Relaxed structures: P-3m1 Ac2O3(0001) on R-3c Al2O3(0001)

4 cells of Ac2O3(0001) on 3 of Al2O3(0001), with [1-210] along [10-10]; the film is strained by +0.7% and +0.7% in the plane and −0.6% along its normal. The learned potential PET-MAD placed the film on the substrate, for up to three pairs of terminations. DFT then relaxed up to 6 Å on each side of the interface, with the rest of the substrate held and the rest of the film rigid, and the same atoms of each slab alone.

The interface (24 Ac, 48 Al and 108 O atoms), relaxed in r2SCAN+rVV10:
180
Lattice="0 8.2256 0 -7.1236 -4.1128 0 0 0 48" pbc="T T F"
Al -2.374 -1.37 7.01
Al -4.748 2.742 7.01
Al 0.001 2.742 7.01
O -6.32 -2.845 7.203
O -4.053 -1.332 7.202
O -6.249 0.062 7.203
O -1.5 0.062 7.203
O -3.945 1.268 7.203
O -6.427 2.781 7.202
O -1.678 2.781 7.202
O -3.874 4.175 7.203
O -1.571 5.381 7.203
Al -2.374 1.37 8.085
Al -4.749 5.483 8.085
Al 0 5.483 8.085
Al -4.749 0 8.349
Al 0 0 8.349
Al -2.374 4.112 8.349
O -5.489 -1.463 9.349
O -3.112 0.089 9.35
O -3.115 2.649 9.349
O -5.486 4.202 9.35
O -0.737 4.202 9.35
O -0.74 6.762 9.349
O -5.646 1.371 9.351
O -0.896 1.371 9.351
O -3.271 5.484 9.351
Al -4.749 2.741 10.224
Al 0 2.741 10.224
Al -2.374 6.854 10.224
Al -4.749 -2.742 10.681
Al -2.375 1.371 10.681
Al 0 5.484 10.681
O -6.396 -2.631 11.527
O -3.829 -1.371 11.527
O -6.396 -0.111 11.527
O -1.647 -0.111 11.527
O -4.022 1.482 11.527
O -6.203 2.742 11.527
O -1.454 2.742 11.527
O -4.022 4.001 11.527
O -1.647 5.595 11.527
Al -4.749 0 12.365
Al 0 0 12.365
Al -2.374 4.113 12.365
Al -2.374 -1.371 12.847
Al -4.749 2.742 12.847
Al 0 2.742 12.847
O -5.476 -1.259 13.685
O -3.295 0 13.685
O -5.476 1.26 13.685
O -0.727 1.259 13.685
O -3.102 2.853 13.685
O -5.669 4.113 13.685
O -0.92 4.113 13.685
O -3.102 5.372 13.685
O -0.727 6.966 13.685
Al -4.749 -2.742 14.523
Al -2.374 1.371 14.523
Al 0 5.484 14.523
Al -4.749 0 15.006
Al 0 0 15.006
Al -2.374 4.113 15.006
O -6.203 -2.742 15.844
O -4.022 -1.482 15.844
O -6.396 0.111 15.844
O -1.647 0.111 15.844
O -3.829 1.371 15.844
O -6.396 2.63 15.844
O -1.647 2.631 15.844
O -4.022 4.224 15.844
O -1.454 5.484 15.844
Al -2.374 -1.371 16.682
Al -4.749 2.742 16.682
Al 0 2.742 16.682
Al -4.749 -2.742 17.165
Al -2.374 1.371 17.165
Al 0 5.484 17.165
O -5.669 -1.371 18.003
O -3.102 -0.111 18.003
O -5.476 1.482 18.003
O -0.727 1.482 18.003
O -3.295 2.742 18.003
O -5.476 4.001 18.003
O -0.727 4.001 18.003
O -3.102 5.595 18.003
O -0.92 6.855 18.003
Al -4.748 0.001 18.811
Al -2.378 4.112 18.848
Al 0 0.001 18.855
Al -4.758 2.743 19.322
Al -0.001 2.738 19.321
Al -2.362 6.856 19.318
O -4 -1.279 20.144
O -4.009 1.288 20.148
O -6.378 -2.847 20.18
O -6.225 -0.005 20.151
O -1.466 0.011 20.197
O -6.404 2.833 20.199
O -1.647 2.84 20.188
O -3.837 4.108 20.178
O -1.632 5.384 20.192
Al -4.728 5.465 21.115
Al -2.37 1.404 21.152
Al -0.02 5.463 21.165
Al -4.744 0.007 21.348
Al -0.001 0.01 21.467
Al -2.36 4.097 21.469
O -5.333 -1.424 22.277
O -3.203 0.197 22.267
O -5.668 1.23 22.303
O -5.524 4.185 22.341
O -3.231 5.423 22.338
O -0.843 1.365 22.373
O -3.106 2.721 22.403
O -0.787 4.179 22.365
O -0.741 6.829 22.398
Al -2.469 -1.28 22.718
Al -6.969 -1.347 22.795
Al -4.819 2.635 22.789
O -6.695 -1.485 24.542
O -2.699 -1.161 24.456
O -5.027 2.565 24.549
Ac -4.395 4.966 24.748
Ac -1.798 1.816 24.971
Ac -0.6 6.068 25.074
Ac -4.807 0.088 25.245
O -2.279 4.17 25.557
O -0.538 -0.038 26.364
O -4.158 -1.821 26.749
O -6.651 0.456 26.787
O -3.478 1.521 26.791
Ac -2.373 4.149 28.237
Ac -2.378 -0.029 28.337
Ac -5.968 -1.945 28.365
Ac -5.843 2.079 28.411
O -1.248 2.12 28.974
O -4.713 4.209 28.974
O -1.152 6.119 28.992
O -4.766 0.026 29.143
O -5.932 -2.023 30.873
O -2.37 0.033 30.873
O -5.932 2.09 30.873
O -2.37 4.146 30.873
Ac -4.743 0.033 31.556
Ac -1.181 2.089 31.556
Ac -4.743 4.146 31.556
Ac -1.181 6.202 31.556
O -7.116 -4.076 33.079
O -3.554 -2.02 33.079
O -7.116 0.037 33.079
O -3.554 2.093 33.079
Ac -5.93 -2.021 34.598
Ac -2.368 0.035 34.598
Ac -5.93 2.092 34.598
Ac -2.368 4.148 34.598
O -4.742 0.036 35.282
O -1.181 2.092 35.282
O -4.742 4.149 35.282
O -1.181 6.205 35.282
O -5.931 -2.021 37.053
O -2.369 0.036 37.053
O -5.931 2.092 37.053
O -2.369 4.149 37.053
Ac -4.743 0.029 37.75
Ac -1.181 2.085 37.75
Ac -4.743 4.142 37.75
Ac -1.181 6.198 37.75
O -3.561 -2.02 39.159
O 0 0.036 39.159
O -3.561 2.093 39.159
O 0 4.149 39.159
Ac -5.94 -2.023 40.712
Ac -2.378 0.034 40.712
Ac -5.94 2.09 40.712
Ac -2.378 4.146 40.712
O -4.748 0.036 41.188
O -1.187 2.092 41.188
O -4.748 4.149 41.188
O -1.187 6.205 41.188

The strained slab of P-3m1 Ac2O3(0001) alone (24 Ac and 36 O atoms), relaxed in r2SCAN+rVV10:
60
Lattice="0 8.2256 0 -7.1236 -4.1128 0 0 0 30.24" pbc="T T F"
O -5.911 -2.037 6.822
O -2.35 0.019 6.821
O -5.912 2.076 6.826
O -2.35 4.133 6.824
Ac -4.723 0.016 7.406
Ac -1.162 2.073 7.405
Ac -4.724 4.131 7.408
Ac -1.162 6.187 7.407
O -7.101 -4.09 8.931
O -3.538 -2.033 8.93
O -7.099 0.019 8.932
O -3.536 2.076 8.932
Ac -5.911 -2.035 10.419
Ac -2.349 0.021 10.419
Ac -5.91 2.076 10.418
Ac -2.348 4.132 10.418
O -4.724 0.02 11.1
O -1.162 2.076 11.101
O -4.724 4.132 11.098
O -1.162 6.189 11.099
O -5.912 -2.037 12.919
O -2.35 0.02 12.919
O -5.912 2.076 12.919
O -2.35 4.133 12.919
Ac -4.723 0.019 13.602
Ac -1.161 2.076 13.602
Ac -4.723 4.132 13.602
Ac -1.161 6.189 13.602
O -7.096 -4.09 15.125
O -3.534 -2.033 15.125
O -7.096 0.023 15.125
O -3.534 2.08 15.125
Ac -5.91 -2.034 16.643
Ac -2.348 0.022 16.643
Ac -5.91 2.078 16.643
Ac -2.348 4.135 16.643
O -4.723 0.022 17.327
O -1.161 2.079 17.327
O -4.723 4.135 17.327
O -1.161 6.192 17.327
O -5.911 -2.034 19.099
O -2.349 0.022 19.099
O -5.911 2.079 19.099
O -2.349 4.135 19.099
Ac -4.723 0.015 19.795
Ac -1.161 2.072 19.795
Ac -4.723 4.128 19.795
Ac -1.161 6.185 19.795
O -7.103 -4.09 21.205
O -3.541 -2.034 21.205
O -7.103 0.023 21.205
O -3.541 2.079 21.205
Ac -5.92 -2.036 22.758
Ac -2.358 0.02 22.758
Ac -5.92 2.077 22.758
Ac -2.358 4.133 22.758
O -4.728 0.022 23.234
O -1.167 2.079 23.234
O -4.728 4.135 23.234
O -1.167 6.191 23.234
